Relaxed structures: Pnma MgB4(100) on P21/c Ba2Bi2O5(10-1)

2 cells of MgB4(100) on 1 of Ba2Bi2O5(10-1), with [001] along [010]; the film is strained by +2.0% and −1.5% in the plane and −1.0% along its normal. The learned potential PET-MAD placed the film on the substrate, for up to three pairs of terminations. DFT then relaxed up to 6 Å on each side of the interface, with the rest of the substrate held and the rest of the film rigid, and the same atoms of each slab alone.

The interface (128 B, 16 Ba, 16 Bi, 32 Mg and 40 O atoms), relaxed in r2SCAN+rVV10:
232
Lattice="7.5427 0 0 0 8.6203 0 0 0 56" pbc="T T F"
Ba 0.66 6.762 7.564
O 1.459 0.677 7.68
Bi 2.479 2.457 7.793
O 2.978 6.426 8.081
O 0.318 3.999 8.183
O 4.264 1.748 8.656
Bi 4.588 5.367 8.717
Ba 6.76 1.452 8.915
O 5.864 7.023 8.898
O 1.994 2.577 9.926
Ba 3.182 8.35 9.879
Bi 0.833 4.322 10.226
O 0.628 8.157 10.387
O 3.927 5.553 10.716
O 6.839 3.179 11.028
Bi 6.623 7.065 11.202
O 5.502 0.195 11.482
Ba 4.309 2.9 11.456
O 1.77 4.078 12.521
Ba 0.582 1.342 12.562
Bi 2.849 5.858 12.793
O 3.107 1.109 12.945
O 0 7.272 13.28
O 4.436 4.816 13.615
Bi 4.694 0.066 13.767
O 5.773 1.847 14.039
Ba 6.961 4.582 13.998
Ba 3.19 3.003 15.102
O 2.001 5.739 15.061
Bi 0.923 7.52 15.333
O 0.665 2.77 15.485
O 3.771 0.313 15.82
O 6.878 6.477 16.155
Bi 6.62 1.727 16.307
Ba 4.353 6.244 16.538
O 5.541 3.508 16.579
Ba 0.582 4.665 17.642
O 1.77 7.401 17.601
Bi 2.849 0.561 17.873
O 3.107 4.432 18.025
O 0 1.975 18.36
O 4.436 8.138 18.695
Bi 4.694 3.389 18.846
O 5.773 5.169 19.119
Ba 6.961 7.905 19.078
O 2.001 0.442 20.141
Ba 3.19 6.326 20.181
Bi 0.923 2.222 20.413
O 0.665 6.093 20.565
O 3.771 3.636 20.9
O 6.878 1.179 21.235
Bi 6.62 5.05 21.386
Ba 4.331 0.986 21.733
O 5.483 6.802 21.757
O 1.797 2.103 22.635
Ba 0.625 8.002 22.677
Bi 2.836 3.881 22.978
O 3.103 7.634 23.109
O 7.425 5.423 23.444
O 4.391 2.863 23.873
Bi 4.769 6.676 23.857
Ba 7.051 2.671 24.128
O 5.554 8.54 24.284
O 0.669 0.29 25.116
O 1.867 3.78 25.129
Ba 3.027 0.833 25.497
Bi 0.968 5.672 25.455
O 6.591 5.195 26.212
O 6.23 2.027 26.435
O 3.393 6.919 26.42
Bi 6.612 8.598 26.379
Ba 4.303 4.056 26.48
B 3.229 6.542 27.721
Mg 6.731 5.947 28.014
Mg 6.921 2.44 28.229
B 1.595 5.861 28.264
B 2.999 2.224 28.434
B 1.125 7.35 28.357
B 1.586 1.454 28.488
B 1.637 3.099 28.547
B 4.587 6.554 28.809
B 0.662 0.131 28.884
B 4.615 2.224 28.886
B 0.849 4.482 28.974
B 5.312 0.907 29.612
B 5.286 3.576 29.62
B 5.218 5.214 29.648
B 5.281 7.878 29.59
Mg 3.091 0.101 29.763
Mg 3.06 4.356 29.93
B 6.88 4.444 29.939
B 6.847 0.091 29.956
B 4.678 6.556 30.643
B 4.735 2.249 30.682
Mg 0.978 6.498 30.657
Mg 1.022 2.196 30.756
B 6.308 1.415 31.012
B 6.328 3.08 30.997
B 6.264 5.731 31.025
B 6.276 7.382 31.004
B 3.244 2.253 31.55
B 3.19 6.559 31.508
B 7.008 0.086 31.779
B 7.016 4.411 31.774
B 2.528 0.916 32.282
B 2.524 3.579 32.294
B 2.522 5.228 32.297
B 2.51 7.889 32.278
Mg 4.745 0.08 32.649
B 0.945 0.09 32.694
B 0.948 4.409 32.697
Mg 4.751 4.383 32.678
Mg 6.833 2.22 33.293
B 3.131 2.253 33.316
Mg 6.833 6.53 33.293
B 3.131 6.563 33.316
B 1.557 1.421 33.733
B 1.542 3.071 33.729
B 1.557 5.731 33.733
B 1.542 7.382 33.729
B 4.633 2.244 34.207
B 4.633 6.554 34.207
B 0.861 0.091 34.517
B 0.861 4.402 34.517
B 5.311 0.913 34.996
B 5.329 3.573 34.99
B 5.311 5.223 34.996
B 5.329 7.883 34.99
Mg 3.061 0.065 35.432
B 6.903 0.096 35.409
Mg 3.061 4.375 35.432
B 6.903 4.406 35.409
B 4.698 2.241 36.02
Mg 0.993 2.259 36
Mg 0.993 6.569 36
B 4.698 6.551 36.02
B 6.285 1.421 36.434
B 6.274 3.071 36.437
B 6.285 5.731 36.434
B 6.274 7.382 36.437
B 3.2 2.251 36.917
B 3.2 6.561 36.917
B 6.971 0.091 37.22
B 6.971 4.401 37.22
B 2.502 0.92 37.698
B 2.515 3.58 37.701
B 2.502 5.23 37.698
B 2.515 7.89 37.701
B 0.928 0.088 38.117
Mg 4.765 0.109 38.134
B 0.928 4.398 38.117
Mg 4.765 4.419 38.134
Mg 6.833 2.22 38.706
B 3.131 2.253 38.73
Mg 6.833 6.53 38.706
B 3.131 6.563 38.73
B 1.557 1.421 39.146
B 1.542 3.071 39.142
B 1.557 5.731 39.146
B 1.542 7.382 39.142
B 4.633 2.244 39.62
B 4.633 6.554 39.62
B 0.861 0.091 39.931
B 0.861 4.402 39.931
B 5.311 0.913 40.409
B 5.329 3.573 40.403
B 5.311 5.223 40.409
B 5.329 7.883 40.403
Mg 3.061 0.065 40.845
B 6.903 0.096 40.823
Mg 3.061 4.375 40.845
B 6.903 4.406 40.823
B 4.698 2.241 41.433
Mg 0.993 2.259 41.413
Mg 0.993 6.569 41.413
B 4.698 6.551 41.433
B 6.285 1.421 41.848
B 6.285 5.731 41.848
B 6.274 3.071 41.851
B 6.274 7.382 41.851
B 3.2 2.251 42.331
B 3.2 6.561 42.331
B 6.971 0.091 42.633
B 6.971 4.401 42.633
B 2.502 0.92 43.111
B 2.515 3.58 43.115
B 2.502 5.23 43.111
B 2.515 7.89 43.115
B 0.928 0.088 43.53
Mg 4.765 0.109 43.547
B 0.928 4.398 43.53
Mg 4.765 4.419 43.547
Mg 6.833 2.22 44.119
B 3.131 2.253 44.143
Mg 6.833 6.53 44.119
B 3.131 6.563 44.143
B 1.537 1.426 44.565
B 1.536 3.067 44.565
B 1.537 5.736 44.565
B 1.536 7.378 44.565
B 4.594 2.249 45.078
B 4.594 6.559 45.078
B 0.821 0.092 45.287
B 0.821 4.402 45.287
B 5.304 0.919 45.838
B 5.307 3.574 45.837
B 5.304 5.229 45.838
B 5.307 7.884 45.837
Mg 2.996 0.085 46.115
B 6.889 0.09 46.127
Mg 2.996 4.395 46.115
B 6.889 4.4 46.127
B 4.791 2.247 46.931
B 4.791 6.557 46.931
B 6.364 1.424 47.207
Mg 1.014 2.243 47.214
B 6.364 3.067 47.205
B 6.364 5.734 47.207
Mg 1.014 6.553 47.214
B 6.364 7.377 47.205
B 7.076 0.09 47.96
B 3.415 2.246 47.96
B 7.076 4.4 47.96
B 3.415 6.556 47.96
B 1.164 0.088 48.427
Mg 4.753 0.085 48.399
B 2.572 0.901 48.394
B 2.571 3.588 48.392
B 1.164 4.399 48.427
Mg 4.753 4.395 48.399
B 2.572 5.211 48.394
B 2.571 7.898 48.392

The strained slab of Pnma MgB4(100) alone (128 B and 32 Mg atoms), relaxed in r2SCAN+rVV10:
160
Lattice="7.5427 0 0 0 8.6203 0 0 0 33.6" pbc="T T F"
B 1.425 1.405 6.692
B 2.85 2.201 6.683
Mg 6.803 2.202 6.72
B 1.424 3 6.693
B 1.425 5.716 6.687
B 2.85 6.513 6.683
Mg 6.803 6.514 6.72
B 1.424 7.311 6.698
B 0.638 4.358 7.15
B 0.638 0.048 7.157
Mg 3.241 0.048 7.2
B 4.496 2.204 7.248
Mg 3.252 4.358 7.167
B 4.496 6.515 7.248
B 5.242 0.871 8.022
B 5.241 3.537 8.021
B 5.24 5.181 8.022
B 5.243 7.847 8.021
B 6.849 0.049 8.276
B 6.85 4.359 8.274
Mg 1.121 2.214 9.062
B 4.703 2.205 9.063
Mg 1.121 6.511 9.062
B 4.703 6.515 9.063
B 6.312 1.375 9.354
B 6.313 3.033 9.354
B 6.312 5.685 9.353
B 6.312 7.343 9.355
B 3.239 2.206 9.942
B 3.239 6.516 9.942
B 7.035 0.049 10.12
B 7.036 4.359 10.118
B 2.53 0.875 10.682
B 2.528 3.536 10.68
B 2.531 5.186 10.682
B 2.527 7.846 10.68
Mg 4.709 0.037 10.892
Mg 4.709 4.347 10.889
B 0.956 0.05 11.063
B 0.957 4.36 11.062
B 3.129 2.21 11.697
Mg 6.832 2.177 11.674
B 3.129 6.52 11.697
Mg 6.832 6.487 11.674
B 1.556 1.378 12.114
B 1.541 3.028 12.11
B 1.556 5.688 12.114
B 1.541 7.338 12.11
B 4.632 2.201 12.588
B 4.632 6.511 12.588
B 0.859 0.048 12.898
B 0.859 4.359 12.898
B 5.309 0.87 13.377
B 5.327 3.53 13.371
B 5.309 5.18 13.377
B 5.327 7.84 13.371
Mg 3.06 0.022 13.813
B 6.901 0.053 13.79
Mg 3.06 4.332 13.813
B 6.901 4.363 13.79
Mg 0.992 2.216 14.381
B 4.697 2.198 14.401
Mg 0.992 6.526 14.381
B 4.697 6.508 14.401
B 6.284 1.378 14.815
B 6.273 3.028 14.818
B 6.284 5.688 14.815
B 6.273 7.339 14.818
B 3.199 2.207 15.298
B 3.199 6.518 15.298
B 6.97 0.048 15.601
B 6.97 4.358 15.601
B 2.5 0.877 16.079
B 2.514 3.537 16.082
B 2.5 5.187 16.079
B 2.514 7.847 16.082
B 0.927 0.045 16.498
Mg 4.764 0.066 16.515
B 0.927 4.355 16.498
Mg 4.764 4.376 16.515
B 3.129 2.21 17.111
Mg 6.832 2.177 17.087
B 3.129 6.52 17.111
Mg 6.832 6.487 17.087
B 1.556 1.378 17.527
B 1.541 3.028 17.523
B 1.556 5.688 17.527
B 1.541 7.338 17.523
B 4.632 2.201 18.001
B 4.632 6.511 18.001
B 0.859 0.048 18.311
B 0.859 4.359 18.311
B 5.309 0.87 18.79
B 5.327 3.53 18.784
B 5.309 5.18 18.79
B 5.327 7.84 18.784
Mg 3.06 0.022 19.226
B 6.901 0.053 19.203
Mg 3.06 4.332 19.226
B 6.901 4.363 19.203
Mg 0.992 2.216 19.794
B 4.697 2.198 19.814
Mg 0.992 6.526 19.794
B 4.697 6.508 19.814
B 6.284 1.378 20.229
B 6.273 3.028 20.232
B 6.284 5.688 20.229
B 6.273 7.339 20.232
B 3.199 2.207 20.711
B 3.199 6.518 20.711
B 6.97 0.048 21.014
B 6.97 4.358 21.014
B 2.5 0.877 21.492
B 2.514 3.537 21.495
B 2.5 5.187 21.492
B 2.514 7.847 21.495
B 0.927 0.045 21.911
Mg 4.764 0.066 21.928
B 0.927 4.355 21.911
Mg 4.764 4.376 21.928
B 3.129 2.21 22.524
Mg 6.832 2.177 22.5
B 3.129 6.52 22.524
Mg 6.832 6.487 22.5
B 1.536 1.383 22.946
B 1.535 3.024 22.946
B 1.536 5.693 22.946
B 1.535 7.335 22.946
B 4.593 2.205 23.459
B 4.593 6.516 23.459
B 0.82 0.049 23.668
B 0.82 4.359 23.668
B 5.303 0.875 24.219
B 5.306 3.531 24.218
B 5.303 5.186 24.219
B 5.306 7.841 24.218
Mg 2.995 0.042 24.496
B 6.888 0.047 24.508
Mg 2.995 4.352 24.496
B 6.888 4.357 24.508
B 4.79 2.204 25.312
B 4.79 6.514 25.312
B 6.362 1.381 25.588
Mg 1.012 2.2 25.595
B 6.363 3.023 25.586
B 6.362 5.691 25.588
Mg 1.012 6.51 25.595
B 6.363 7.334 25.586
B 7.075 0.046 26.341
B 3.413 2.203 26.341
B 7.075 4.357 26.341
B 3.413 6.513 26.341
B 1.163 0.045 26.808
Mg 4.752 0.042 26.78
B 2.571 0.858 26.775
B 2.57 3.545 26.773
B 1.163 4.355 26.808
Mg 4.752 4.352 26.78
B 2.571 5.168 26.775
B 2.57 7.855 26.773
